Relaxed surfaces of NiGaSn (R-3m)

Miller indices refer to the conventional cell with roughly a = 4.2 Å, c = 20.6 Å. A slab's termination, or an adsorbate's site, needn't be the most stable one. Unless it was free, the lattice is the bulk crystal's, which may come from another functional.

A (0001) slab (4 Ga, 4 Ni and 4 Sn atoms), relaxed in RPBE:
12
Lattice="4.3019 0 0 -2.151 3.7256 0 0 0 26.2841" pbc="T T F"
Sn 0 0 7.111
Ni 2.151 1.242 8.018
Ga 0 2.484 8.821
Ga 2.151 1.242 10.43
Ni 0 2.484 11.332
Sn 0 0 12.158
Sn 0 2.484 14.126
Ni 0 0 14.952
Ga 2.151 1.242 15.854
Ga 0 0 17.463
Ni 2.151 1.242 18.266
Sn 0 2.484 19.173

A (0001) slab with O added as an adsorbate (12 Ga, 12 Ni, 1 O and 12 Sn atoms), relaxed in RPBE with the first 24 atoms held:
37
Lattice="0 7.4511 0 -6.4529 3.7256 0 0 0 26.2841" pbc="T T F"
Sn 0 0 5.861
Sn -2.151 3.726 5.861
Sn -4.302 7.451 5.861
Ni -2.151 1.242 6.768
Ni -4.302 4.967 6.768
Ni 0 4.967 6.768
Ga -4.302 2.484 7.571
Ga 0 2.484 7.571
Ga -2.151 6.209 7.571
Ga -2.151 1.242 9.18
Ga -4.302 4.967 9.18
Ga 0 4.967 9.18
Ni -4.302 2.484 10.082
Ni 0 2.484 10.082
Ni -2.151 6.209 10.082
Sn 0 0 10.908
Sn -2.151 3.726 10.908
Sn -4.302 7.451 10.908
Sn -4.302 2.484 12.876
Sn 0 2.484 12.876
Sn -2.151 6.209 12.876
Ni 0 0 13.702
Ni -2.151 3.726 13.702
Ni -4.302 7.451 13.702
Ga -4.323 4.986 14.634
Ga -6.431 8.711 14.634
Ga -2.151 8.665 14.62
Ga -2.151 3.737 16.134
Ga -0.028 0.023 16.203
Ga -4.274 7.474 16.203
Ni -2.151 8.601 17.028
Ni -4.37 4.947 17.072
Ni -6.385 8.673 17.072
Sn -2.151 6.042 17.939
Sn -4.24 2.581 18.229
Sn -0.062 2.581 18.229
O -2.151 1.991 18.737

A (0001) slab with O added as an adsorbate (12 Ga, 12 Ni, 1 O and 12 Sn atoms), relaxed in RPBE with the first 24 atoms held:
37
Lattice="0 7.4511 0 -6.4529 3.7256 0 0 0 26.2841" pbc="T T F"
Sn 0 0 5.861
Sn -2.151 3.726 5.861
Sn -4.302 7.451 5.861
Ni -2.151 1.242 6.768
Ni -4.302 4.967 6.768
Ni 0 4.967 6.768
Ga -4.302 2.484 7.571
Ga 0 2.484 7.571
Ga -2.151 6.209 7.571
Ga -2.151 1.242 9.18
Ga -4.302 4.967 9.18
Ga 0 4.967 9.18
Ni -4.302 2.484 10.082
Ni 0 2.484 10.082
Ni -2.151 6.209 10.082
Sn 0 0 10.908
Sn -2.151 3.726 10.908
Sn -4.302 7.451 10.908
Sn -4.302 2.484 12.876
Sn 0 2.484 12.876
Sn -2.151 6.209 12.876
Ni 0 0 13.702
Ni -2.151 3.726 13.702
Ni -4.302 7.451 13.702
Ga -2.153 1.26 14.609
Ga -0.017 4.96 14.609
Ga -4.314 4.975 14.666
Ga -2.251 3.783 16.168
Ga -0.002 7.435 16.179
Ga -4.289 7.461 16.179
Ni -2.129 1.231 17.032
Ni -6.432 8.679 17.032
Ni -4.26 4.943 17.125
Sn -2.032 6.267 18.025
Sn -4.292 9.803 18.025
Sn -0.181 2.588 18.138
O -4.963 5.349 18.793

A (0001) slab with O added as an adsorbate (12 Ga, 12 Ni, 1 O and 12 Sn atoms), relaxed in RPBE with the first 24 atoms held:
37
Lattice="0 7.4511 0 -6.4529 3.7256 0 0 0 26.2841" pbc="T T F"
Sn 0 0 5.861
Sn -2.151 3.726 5.861
Sn -4.302 7.451 5.861
Ni -2.151 1.242 6.768
Ni -4.302 4.967 6.768
Ni 0 4.967 6.768
Ga -4.302 2.484 7.571
Ga 0 2.484 7.571
Ga -2.151 6.209 7.571
Ga -2.151 1.242 9.18
Ga -4.302 4.967 9.18
Ga 0 4.967 9.18
Ni -4.302 2.484 10.082
Ni 0 2.484 10.082
Ni -2.151 6.209 10.082
Sn 0 0 10.908
Sn -2.151 3.726 10.908
Sn -4.302 7.451 10.908
Sn -4.302 2.484 12.876
Sn 0 2.484 12.876
Sn -2.151 6.209 12.876
Ni 0 0 13.702
Ni -2.151 3.726 13.702
Ni -4.302 7.451 13.702
Ga -0.004 4.938 14.599
Ga -4.278 4.986 14.57
Ga -2.21 8.718 14.576
Ga -0.077 7.405 16.14
Ga -2.059 3.648 16.236
Ga -4.216 7.343 16.182
Ni -2.021 1.207 17.003
Ni -4.234 4.905 16.98
Ni -6.331 8.646 17.034
O -5.135 3.239 17.464
Sn -2.13 6.124 17.893
Sn -6.383 6.243 17.978
Sn -4.105 9.166 18.536

A (0001) slab with O added as an adsorbate (12 Ga, 12 Ni, 1 O and 12 Sn atoms), relaxed in RPBE with the first 24 atoms held:
37
Lattice="0 7.4511 0 -6.4529 3.7256 0 0 0 26.2841" pbc="T T F"
Sn 0 0 5.861
Sn -2.151 3.726 5.861
Sn -4.302 7.451 5.861
Ni -2.151 1.242 6.768
Ni -4.302 4.967 6.768
Ni 0 4.967 6.768
Ga -4.302 2.484 7.571
Ga 0 2.484 7.571
Ga -2.151 6.209 7.571
Ga -2.151 1.242 9.18
Ga -4.302 4.967 9.18
Ga 0 4.967 9.18
Ni -4.302 2.484 10.082
Ni 0 2.484 10.082
Ni -2.151 6.209 10.082
Sn 0 0 10.908
Sn -2.151 3.726 10.908
Sn -4.302 7.451 10.908
Sn -4.302 2.484 12.876
Sn 0 2.484 12.876
Sn -2.151 6.209 12.876
Ni 0 0 13.702
Ni -2.151 3.726 13.702
Ni -4.302 7.451 13.702
Ga -4.302 4.967 14.48
Ga -2.151 1.242 14.667
Ga 0 4.967 14.667
Ga -2.137 3.717 16.211
Ga -0.014 7.443 16.211
Ga -4.302 7.468 16.211
Ni -4.302 4.967 16.788
Ni -2.151 1.242 17.119
Ni 0 4.967 17.119
Sn -4.302 2.57 18.171
Sn -6.378 6.166 18.171
Sn -2.226 6.166 18.171
O -4.302 4.967 18.692

A (0001) slab (12 Ga, 12 Ni and 12 Sn atoms), relaxed in RPBE with the first 24 atoms held:
36
Lattice="0 7.4511 0 -6.4529 3.7256 0 0 0 26.2841" pbc="T T F"
Sn 0 0 5.861
Sn -2.151 3.726 5.861
Sn -4.302 7.451 5.861
Ni -2.151 1.242 6.768
Ni -4.302 4.967 6.768
Ni 0 4.967 6.768
Ga -4.302 2.484 7.571
Ga 0 2.484 7.571
Ga -2.151 6.209 7.571
Ga -2.151 1.242 9.18
Ga -4.302 4.967 9.18
Ga 0 4.967 9.18
Ni -4.302 2.484 10.082
Ni 0 2.484 10.082
Ni -2.151 6.209 10.082
Sn 0 0 10.908
Sn -2.151 3.726 10.908
Sn -4.302 7.451 10.908
Sn -4.302 2.484 12.876
Sn 0 2.484 12.876
Sn -2.151 6.209 12.876
Ni 0 0 13.702
Ni -2.151 3.726 13.702
Ni -4.302 7.451 13.702
Ga -2.148 1.241 14.602
Ga -4.302 4.968 14.601
Ga -0.001 4.967 14.603
Ga -2.149 3.714 16.21
Ga -4.295 7.445 16.208
Ga -6.441 11.164 16.211
Ni -4.294 4.956 17.019
Ni -6.445 8.683 17.02
Ni -2.141 8.683 17.019
Sn -6.445 6.2 17.914
Sn -2.144 6.201 17.914
Sn -4.291 9.916 17.931

A (0001) slab with H2O added as an adsorbate (12 Ga, 2 H, 12 Ni, 1 O and 12 Sn atoms), relaxed in RPBE with the first 24 atoms held:
39
Lattice="0 7.4511 0 -6.4529 3.7256 0 0 0 26.2841" pbc="T T F"
Sn 0 0 5.861
Sn -2.151 3.726 5.861
Sn -4.302 7.451 5.861
Ni -2.151 1.242 6.768
Ni -4.302 4.967 6.768
Ni 0 4.967 6.768
Ga -4.302 2.484 7.571
Ga 0 2.484 7.571
Ga -2.151 6.209 7.571
Ga -2.151 1.242 9.18
Ga -4.302 4.967 9.18
Ga 0 4.967 9.18
Ni -4.302 2.484 10.082
Ni 0 2.484 10.082
Ni -2.151 6.209 10.082
Sn 0 0 10.908
Sn -2.151 3.726 10.908
Sn -4.302 7.451 10.908
Sn -4.302 2.484 12.876
Sn 0 2.484 12.876
Sn -2.151 6.209 12.876
Ni 0 0 13.702
Ni -2.151 3.726 13.702
Ni -4.302 7.451 13.702
Ga -2.147 1.244 14.599
Ga -4.306 4.969 14.599
Ga 0 4.963 14.601
Ga -2.16 3.731 16.208
Ga 0 7.443 16.209
Ga -4.293 7.456 16.208
Ni -4.301 4.967 17.016
Ni 0 4.969 17.018
Ni -2.151 8.692 17.016
Sn -4.3 2.483 17.922
Sn 0 2.484 17.899
Sn -2.153 6.208 17.922
H -0.763 0.858 21.218
H -5.69 4.584 21.218
O 0 1.456 21.272

A (0001) slab with H2O added as an adsorbate (12 Ga, 2 H, 12 Ni, 1 O and 12 Sn atoms), relaxed in RPBE with the first 24 atoms held:
39
Lattice="0 7.4511 0 -6.4529 3.7256 0 0 0 26.2841" pbc="T T F"
Sn 0 0 5.861
Sn -2.151 3.726 5.861
Sn -4.302 7.451 5.861
Ni -2.151 1.242 6.768
Ni -4.302 4.967 6.768
Ni 0 4.967 6.768
Ga -4.302 2.484 7.571
Ga 0 2.484 7.571
Ga -2.151 6.209 7.571
Ga -2.151 1.242 9.18
Ga -4.302 4.967 9.18
Ga 0 4.967 9.18
Ni -4.302 2.484 10.082
Ni 0 2.484 10.082
Ni -2.151 6.209 10.082
Sn 0 0 10.908
Sn -2.151 3.726 10.908
Sn -4.302 7.451 10.908
Sn -4.302 2.484 12.876
Sn 0 2.484 12.876
Sn -2.151 6.209 12.876
Ni 0 0 13.702
Ni -2.151 3.726 13.702
Ni -4.302 7.451 13.702
Ga -2.149 1.243 14.605
Ga -4.304 4.968 14.598
Ga -6.452 8.691 14.599
Ga -2.153 3.726 16.209
Ga -0.001 7.448 16.209
Ga -4.294 7.454 16.206
Ni -2.15 1.241 17.027
Ni -4.3 4.967 17.014
Ni -6.451 8.695 17.014
Sn -4.303 2.486 17.918
Sn -6.447 6.213 17.908
Sn -2.151 6.204 17.92
H -1.958 1.247 20.548
O -1.594 1.703 21.326
H -1.363 0.98 21.932
